Relaxed structures: LaOI on PbFI

In the stack, the two sheets are strained by up to about 3% to share a cell.

The stack (F10I20La10O10Pb10), relaxed in r2SCAN+rVV10:
60
Lattice="9.2926 0 0 0 9.2926 0 0 0 30.1464" pbc="T T F"
I 4.646 0 6.987
I 0.93 1.858 6.987
I 6.504 3.717 6.987
I 2.788 5.576 6.987
I 8.363 7.434 6.987
Pb 7.434 0.93 8.603
Pb 3.717 2.788 8.602
Pb 0 4.646 8.605
Pb 5.576 6.504 8.603
Pb 1.858 8.363 8.602
F 0.001 0 10.06
F 2.792 0.929 10.064
F 5.575 1.853 10.063
F 8.362 2.789 10.06
F 1.857 3.715 10.061
F 4.645 4.647 10.06
F 7.437 5.578 10.059
F 0.932 6.502 10.06
F 3.716 7.438 10.064
F 6.5 8.363 10.063
Pb 4.647 0 11.521
Pb 0.929 1.858 11.521
Pb 6.505 3.716 11.523
Pb 2.788 5.576 11.521
Pb 8.362 7.434 11.522
I 7.433 0.94 13.142
I 9.286 4.641 13.091
I 5.591 6.504 13.14
I 3.711 2.792 13.153
I 1.857 8.353 13.158
I 2.165 1.105 16.975
I 5.893 2.961 16.965
I 0.317 4.82 17.029
I 4.014 6.675 16.985
I 7.746 8.52 16.977
La 4.958 0.174 18.872
La 8.674 2.029 18.879
La 3.098 3.887 18.875
La 6.814 5.746 18.878
La 1.24 7.604 18.879
O 0.309 0.17 20.06
O 6.814 1.099 20.057
O 4.028 2.028 20.057
O 1.241 2.958 20.063
O 7.742 3.886 20.062
O 4.956 4.814 20.059
O 2.17 5.745 20.064
O 8.672 6.675 20.063
O 5.885 7.607 20.059
O 3.098 8.535 20.059
La 2.169 1.099 21.244
La 5.885 2.958 21.245
La 0.311 4.816 21.243
La 4.026 6.674 21.243
La 7.743 8.534 21.244
I 4.957 0.17 23.136
I 8.673 2.028 23.136
I 3.098 3.886 23.136
I 6.814 5.746 23.135
I 1.239 7.604 23.136
